Relaxed point defects in VFeB6 (Pmn21)

Each is one defect in a periodic cell, named by the atoms that it adds and removes. Nearby atoms may have rearranged, and its site needn't be the most stable one. Unless it was free, the lattice is the bulk crystal's, which may come from another functional.

One V vacancy (B144Fe24V23), relaxed in r2SCAN:
191
Lattice="-8.9695 0 5.2392 17.9389 0 0 0 15.1176 0" pbc="T T T"
V 0 6.012 0.011
V 2.985 5.963 0.022
V 5.983 5.956 0.011
V 8.969 5.964 0.021
V 11.956 5.956 0.011
V 14.954 5.963 0.022
V 5.982 8.973 0.046
V 11.957 8.973 0.046
V 2.982 9.012 0.061
V 8.969 8.973 0.051
V 14.956 9.012 0.061
B 1.492 2.607 0.671
B 4.484 2.604 0.671
B 7.475 2.607 0.671
B 10.464 2.607 0.671
B 13.455 2.604 0.671
B 16.447 2.607 0.671
B 1.496 13.213 0.683
B 4.483 13.235 0.69
B 7.472 13.237 0.687
B 10.467 13.237 0.687
B 13.455 13.235 0.69
B 16.443 13.213 0.683
B -1.491 4.591 0.938
B 1.491 4.591 0.938
B 4.484 4.578 0.94
B 7.473 4.582 0.941
B 10.466 4.582 0.941
B 13.455 4.578 0.94
B 4.484 7.538 0.92
B 7.475 7.53 0.92
B 10.464 7.53 0.92
B 13.455 7.538 0.92
B -1.473 7.606 0.914
B 1.473 7.606 0.914
B -1.485 10.44 0.911
B 1.485 10.44 0.911
B 4.498 10.494 0.926
B 7.475 10.49 0.924
B 10.464 10.49 0.924
B 13.441 10.494 0.926
B -1.495 15.06 0.942
B 1.495 15.06 0.942
B 4.485 15.072 0.943
B 7.475 15.071 0.945
B 10.464 15.071 0.945
B 13.454 15.072 0.943
B 0 2.212 1.639
B 2.987 2.219 1.641
B 5.981 2.218 1.641
B 8.969 2.218 1.642
B 11.958 2.218 1.641
B 14.952 2.219 1.641
B 0 12.727 1.658
B 2.99 12.732 1.668
B 14.949 12.732 1.668
B 5.978 12.751 1.668
B 8.969 12.761 1.663
B 11.961 12.751 1.668
B -2.989 4.7 1.829
B 0 4.719 1.824
B 2.989 4.7 1.829
B 5.979 4.7 1.828
B 8.969 4.702 1.83
B 11.96 4.7 1.828
B -2.981 7.588 1.791
B 0 7.646 1.778
B 2.981 7.588 1.791
B 5.979 7.588 1.8
B 8.969 7.591 1.802
B 11.959 7.588 1.8
B -2.982 10.808 1.831
B 0 10.781 1.827
B 2.982 10.808 1.831
B 8.969 10.819 1.85
B -2.987 0.349 1.903
B 0 0.344 1.901
B 2.987 0.349 1.903
B 5.981 0.352 1.906
B 8.969 0.35 1.907
B 11.958 0.352 1.906
B 5.985 10.844 1.858
B 11.954 10.844 1.858
Fe -1.488 3.308 2.561
Fe 1.488 3.308 2.561
Fe 4.485 3.301 2.563
Fe 7.477 3.308 2.566
Fe 10.462 3.308 2.566
Fe 13.454 3.301 2.563
V -4.483 9.158 2.648
V 4.483 9.158 2.648
V 7.468 9.154 2.639
V 10.471 9.154 2.639
Fe -1.491 13.985 2.608
Fe 1.491 13.985 2.608
Fe 4.486 13.998 2.609
Fe 7.478 13.983 2.609
Fe 10.461 13.983 2.609
Fe 13.453 13.998 2.609
V -4.481 6.147 2.676
V -1.512 6.14 2.678
V 1.512 6.14 2.678
V 4.481 6.147 2.676
V 7.477 6.138 2.674
V 10.462 6.138 2.674
V -1.511 9.152 2.67
V 1.511 9.152 2.67
B -2.987 1.883 3.305
B 0 1.883 3.305
B 2.987 1.883 3.305
B 5.982 1.881 3.304
B 8.969 1.877 3.305
B 11.957 1.881 3.304
B -2.991 12.53 3.301
B 0 12.503 3.295
B 2.991 12.53 3.301
B 5.982 12.491 3.294
B 8.969 12.474 3.296
B 11.957 12.491 3.294
B -5.98 4.637 3.542
B -2.99 4.629 3.544
B 0 4.638 3.538
B 2.99 4.629 3.544
B 5.98 4.637 3.542
B 8.969 4.644 3.545
B -5.988 7.585 3.547
B -2.994 7.588 3.537
B 0 7.588 3.526
B 2.994 7.588 3.537
B 5.988 7.585 3.547
B 8.969 7.644 3.544
B -5.982 0.042 3.563
B -2.988 0.046 3.561
B 0 0.046 3.561
B 2.988 0.046 3.561
B 5.982 0.042 3.563
B 8.969 0.037 3.564
B -5.991 10.536 3.57
B 5.991 10.536 3.57
B 8.969 10.519 3.565
B -2.988 10.565 3.551
B 0 10.553 3.558
B 2.988 10.565 3.551
B -4.485 2.366 4.282
B -1.494 2.37 4.283
B 1.494 2.37 4.283
B 4.485 2.366 4.282
B 7.477 2.368 4.284
B 10.462 2.368 4.284
B -4.488 12.904 4.265
B -1.494 12.902 4.264
B 1.494 12.902 4.264
B 4.488 12.904 4.265
B 7.477 12.871 4.263
B 10.462 12.871 4.263
B -4.49 7.532 4.421
B -1.494 7.527 4.415
B 1.494 7.527 4.415
B 4.49 7.532 4.421
B -7.495 7.598 4.423
B 7.495 7.598 4.423
B -4.476 10.432 4.448
B 4.476 10.432 4.448
B -7.478 4.298 4.461
B -4.485 4.285 4.463
B -1.494 4.289 4.464
B 1.494 4.289 4.464
B 4.485 4.285 4.463
B 7.478 4.298 4.461
B -7.499 10.356 4.476
B -1.494 10.433 4.455
B 1.494 10.433 4.455
B 7.499 10.356 4.476
B -7.475 14.751 4.524
B -4.486 14.768 4.525
B -1.493 14.768 4.525
B 1.493 14.768 4.525
B 4.486 14.768 4.525
B 7.475 14.751 4.524
Fe -5.984 1.121 5.226
Fe -2.988 1.121 5.226
Fe 0 1.12 5.227
Fe 2.988 1.121 5.226
Fe 5.984 1.121 5.226
Fe 8.969 1.116 5.225
Fe -5.961 11.806 5.19
Fe -2.986 11.822 5.187
Fe 0 11.822 5.195
Fe 2.986 11.822 5.187
Fe 5.961 11.806 5.19
Fe 8.969 11.783 5.194

One Fe vacancy (B144Fe23V24), relaxed in r2SCAN:
191
Lattice="-8.9695 0 5.2392 17.9389 0 0 0 15.1176 0" pbc="T T T"
V 0 5.982 0.026
V 2.985 5.957 0.021
V 5.982 5.96 0.019
V 8.969 5.955 0.02
V 11.957 5.96 0.019
V 14.954 5.957 0.021
V 2.999 8.989 0.071
V 5.984 8.99 0.064
V 8.969 8.984 0.059
V 11.955 8.99 0.064
V 14.94 8.989 0.071
V 0 9.052 0.052
B 1.479 13.279 0.646
B 16.46 13.279 0.646
B 1.493 2.606 0.672
B 4.489 2.605 0.671
B 7.476 2.598 0.673
B 10.463 2.598 0.673
B 13.45 2.605 0.671
B 16.446 2.606 0.672
B 4.48 13.232 0.679
B 7.474 13.228 0.659
B 10.465 13.228 0.659
B 13.459 13.232 0.679
B -1.494 4.575 0.942
B 1.494 4.575 0.942
B 4.487 4.574 0.943
B 7.475 4.575 0.946
B 10.464 4.575 0.946
B 13.452 4.574 0.943
B 4.486 7.529 0.923
B 7.476 7.535 0.924
B 10.463 7.535 0.924
B 13.453 7.529 0.923
B -1.492 7.551 0.921
B 1.492 7.551 0.921
B -1.49 10.528 0.944
B 1.49 10.528 0.944
B 4.482 10.489 0.926
B 7.481 10.494 0.933
B 10.458 10.494 0.933
B 13.457 10.489 0.926
B -1.519 15.067 0.946
B 1.519 15.067 0.946
B 4.488 15.071 0.95
B 7.479 15.054 0.953
B 10.46 15.054 0.953
B 13.451 15.071 0.95
B 0 12.659 1.403
B 0 2.205 1.647
B 2.991 2.221 1.644
B 5.983 2.206 1.645
B 8.969 2.207 1.643
B 11.956 2.206 1.645
B 14.948 2.221 1.644
B 2.975 12.772 1.642
B 8.969 12.762 1.643
B 14.964 12.772 1.642
B 5.983 12.739 1.661
B 11.955 12.739 1.661
B -2.991 4.693 1.833
B 0 4.7 1.832
B 2.991 4.693 1.833
B 5.982 4.696 1.835
B 8.969 4.698 1.835
B 11.957 4.696 1.835
B -2.991 7.593 1.802
B 0 7.607 1.798
B 2.991 7.593 1.802
B 5.981 7.589 1.803
B 8.969 7.591 1.802
B 11.958 7.589 1.803
B 0 10.898 1.839
B 5.988 0.338 1.919
B 8.969 0.338 1.918
B 11.95 0.338 1.919
B -2.988 0.358 1.913
B 0 0.351 1.908
B 2.988 0.358 1.913
B -2.984 10.84 1.852
B 2.984 10.84 1.852
B 5.978 10.834 1.852
B 8.969 10.838 1.865
B 11.961 10.834 1.852
Fe -1.494 3.306 2.57
Fe 1.494 3.306 2.57
Fe 4.49 3.303 2.569
Fe 7.476 3.3 2.569
Fe 10.463 3.3 2.569
Fe 13.449 3.303 2.569
V -4.484 9.153 2.637
V -1.512 9.151 2.642
V 1.512 9.151 2.642
V 4.484 9.153 2.637
V 7.472 9.157 2.634
V 10.466 9.157 2.634
Fe -1.474 13.976 2.606
Fe 1.474 13.976 2.606
Fe 4.485 13.986 2.605
Fe 7.491 13.956 2.618
Fe 10.448 13.956 2.618
Fe 13.454 13.986 2.605
V -4.481 6.131 2.684
V -1.496 6.139 2.679
V 1.496 6.139 2.679
V 4.481 6.131 2.684
V 7.477 6.141 2.686
V 10.462 6.141 2.686
B 0 12.431 3.189
B -2.986 1.866 3.305
B 0 1.868 3.308
B 2.986 1.866 3.305
B 5.986 1.861 3.307
B 8.969 1.86 3.305
B 11.953 1.861 3.307
B 8.969 12.43 3.286
B -2.988 12.496 3.272
B 2.988 12.496 3.272
B 5.983 12.512 3.294
B 11.956 12.512 3.294
B -5.981 4.628 3.547
B -2.988 4.626 3.546
B 0 4.628 3.546
B 2.988 4.626 3.546
B 5.981 4.628 3.547
B 8.969 4.629 3.549
B -5.98 7.596 3.544
B -2.992 7.589 3.544
B 0 7.593 3.54
B 2.992 7.589 3.544
B 5.98 7.596 3.544
B 8.969 7.617 3.543
B 0 10.552 3.543
B -5.997 0.014 3.579
B -2.977 0.021 3.567
B 0 0.023 3.568
B 2.977 0.021 3.567
B 5.997 0.014 3.579
B 8.969 0.026 3.581
B -5.979 10.52 3.563
B -2.991 10.54 3.56
B 2.991 10.54 3.56
B 5.979 10.52 3.563
B 8.969 10.648 3.606
B -1.477 12.863 4.231
B 1.477 12.863 4.231
B 7.477 2.35 4.285
B 10.462 2.35 4.285
B -4.483 2.353 4.282
B -1.494 2.352 4.285
B 1.494 2.352 4.285
B 4.483 2.353 4.282
B 7.531 12.764 4.263
B 10.408 12.764 4.263
B -4.488 12.889 4.257
B 4.488 12.889 4.257
B -4.487 7.533 4.422
B -1.496 7.535 4.419
B 1.496 7.535 4.419
B 4.487 7.533 4.422
B -7.474 7.552 4.421
B 7.474 7.552 4.421
B -7.475 4.277 4.468
B -4.482 4.273 4.47
B -1.495 4.273 4.47
B 1.495 4.273 4.47
B 4.482 4.273 4.47
B 7.475 4.277 4.468
B -4.487 10.42 4.452
B -1.494 10.42 4.451
B 1.494 10.42 4.451
B 4.487 10.42 4.452
B -7.473 10.481 4.464
B 7.473 10.481 4.464
B -1.488 14.734 4.535
B 1.488 14.734 4.535
B -4.484 14.753 4.53
B 4.484 14.753 4.53
B -7.487 14.708 4.554
B 7.487 14.708 4.554
Fe -5.967 1.13 5.231
Fe -2.988 1.107 5.23
Fe 0 1.11 5.23
Fe 2.988 1.107 5.23
Fe 5.967 1.13 5.231
Fe 8.969 1.127 5.233
Fe -6.005 11.786 5.186
Fe -2.992 11.796 5.183
Fe 0 11.807 5.19
Fe 2.992 11.796 5.183
Fe 6.005 11.786 5.186

One B vacancy (B143Fe24V24), relaxed in r2SCAN:
191
Lattice="-8.9695 0 5.2392 17.9389 0 0 0 15.1176 0" pbc="T T T"
Fe 8.969 1.132 0.011
V 0 5.946 0.031
V 2.989 5.958 0.021
V 5.978 5.953 0.021
V 8.969 5.953 0.018
V 11.961 5.953 0.021
V 14.95 5.958 0.021
V 0 8.976 0.056
V 2.988 8.975 0.055
V 5.981 8.972 0.053
V 8.969 8.974 0.051
V 11.958 8.972 0.053
V 14.951 8.975 0.055
B 1.483 2.61 0.689
B 4.481 2.603 0.674
B 7.482 2.615 0.666
B 10.457 2.615 0.666
B 13.458 2.603 0.674
B 16.456 2.61 0.689
B 4.487 13.239 0.687
B 7.479 13.234 0.693
B 10.46 13.234 0.693
B 13.452 13.239 0.687
B 1.492 13.265 0.688
B 16.447 13.265 0.688
B -1.491 4.5 0.924
B 1.491 4.5 0.924
B 4.484 4.57 0.936
B 7.475 4.553 0.934
B 10.464 4.553 0.934
B 13.455 4.57 0.936
B -1.493 7.517 0.917
B 1.493 7.517 0.917
B 4.483 7.527 0.918
B 7.475 7.525 0.916
B 10.464 7.525 0.916
B 13.456 7.527 0.918
B -1.493 10.492 0.924
B 1.493 10.492 0.924
B 4.484 10.486 0.923
B 7.474 10.485 0.921
B 10.465 10.485 0.921
B 13.455 10.486 0.923
B 4.486 15.08 0.947
B 7.484 15.074 0.945
B 10.455 15.074 0.945
B 13.452 15.08 0.947
B -1.457 0.037 0.973
B 1.457 0.037 0.973
B 2.967 2.218 1.647
B 5.985 2.221 1.645
B 11.954 2.221 1.645
B 14.972 2.218 1.647
B 8.969 2.214 1.655
B 0 12.785 1.659
B 2.981 12.768 1.662
B 5.981 12.756 1.669
B 8.969 12.753 1.673
B 11.958 12.756 1.669
B 14.958 12.768 1.662
B 0 4.608 1.813
B -2.991 4.697 1.822
B 2.991 4.697 1.822
B 5.978 4.69 1.827
B 8.969 4.692 1.829
B 11.961 4.69 1.827
B -2.985 7.583 1.797
B 0 7.576 1.795
B 2.985 7.583 1.797
B 5.979 7.584 1.796
B 8.969 7.584 1.795
B 11.96 7.584 1.796
B -2.99 10.843 1.846
B 0 10.85 1.847
B 2.99 10.843 1.846
B 5.98 10.833 1.844
B 8.969 10.828 1.842
B 11.959 10.833 1.844
B -2.988 0.359 1.908
B 2.988 0.359 1.908
B 5.986 0.355 1.91
B 8.969 0.355 1.916
B 11.953 0.355 1.91
B 0 0.458 1.92
Fe 4.486 3.313 2.566
Fe 7.471 3.321 2.578
Fe 10.467 3.321 2.578
Fe 13.453 3.313 2.566
Fe -1.544 3.369 2.608
Fe 1.544 3.369 2.608
V -4.484 9.157 2.638
V -1.492 9.161 2.638
V 1.492 9.161 2.638
V 4.484 9.157 2.638
V 7.475 9.158 2.638
V 10.464 9.158 2.638
Fe -1.498 13.989 2.61
Fe 1.498 13.989 2.61
Fe 4.483 13.998 2.609
Fe 7.473 13.996 2.609
Fe 10.465 13.996 2.609
Fe 13.456 13.998 2.609
V -4.482 6.131 2.672
V -1.487 6.112 2.666
V 1.487 6.112 2.666
V 4.482 6.131 2.672
V 7.474 6.131 2.671
V 10.465 6.131 2.671
B -2.985 1.888 3.309
B 0 1.882 3.253
B 2.985 1.888 3.309
B 5.985 1.885 3.31
B 8.969 1.883 3.319
B 11.954 1.885 3.31
B -2.985 12.515 3.292
B 0 12.515 3.29
B 2.985 12.515 3.292
B 5.983 12.515 3.298
B 8.969 12.524 3.305
B 11.956 12.515 3.298
B 0 0.124 3.532
B -5.976 4.63 3.539
B -2.981 4.618 3.543
B 0 4.591 3.532
B 2.981 4.618 3.543
B 5.976 4.63 3.539
B 8.969 4.626 3.543
B -5.98 7.582 3.538
B -2.986 7.577 3.535
B 0 7.572 3.534
B 2.986 7.577 3.535
B 5.98 7.582 3.538
B 8.969 7.58 3.537
B -5.984 0.047 3.571
B -2.983 0.048 3.566
B 2.983 0.048 3.566
B 5.984 0.047 3.571
B 8.969 0.058 3.58
B -5.98 10.545 3.558
B -2.989 10.549 3.558
B 2.989 10.549 3.558
B 5.98 10.545 3.558
B 0 10.556 3.555
B 8.969 10.552 3.557
B -1.456 2.343 4.257
B 1.456 2.343 4.257
B -4.483 2.364 4.284
B 4.483 2.364 4.284
B 7.504 2.356 4.306
B 10.435 2.356 4.306
B -4.482 12.902 4.263
B -1.49 12.915 4.267
B 1.49 12.915 4.267
B 4.482 12.902 4.263
B 7.469 12.921 4.275
B 10.47 12.921 4.275
B -7.476 7.521 4.416
B -4.484 7.524 4.415
B -1.493 7.514 4.412
B 1.493 7.514 4.412
B 4.484 7.524 4.415
B 7.476 7.521 4.416
B -7.475 10.423 4.449
B -4.484 10.419 4.45
B -1.495 10.42 4.448
B 1.495 10.42 4.448
B 4.484 10.419 4.45
B 7.475 10.423 4.449
B -7.464 4.286 4.454
B -4.484 4.283 4.464
B -1.492 4.259 4.48
B 1.492 4.259 4.48
B 4.484 4.283 4.464
B 7.464 4.286 4.454
B -4.483 14.768 4.529
B -1.477 14.78 4.518
B 1.477 14.78 4.518
B 4.483 14.768 4.529
B -7.475 14.758 4.553
B 7.475 14.758 4.553
Fe -5.97 1.131 5.228
Fe -2.981 1.126 5.229
Fe 2.981 1.126 5.229
Fe 5.97 1.131 5.228
Fe 8.969 1.127 5.204
Fe -5.973 11.803 5.19
Fe -2.988 11.811 5.191
Fe 0 11.806 5.194
Fe 2.988 11.811 5.191
Fe 5.973 11.803 5.19
Fe 8.969 11.803 5.194
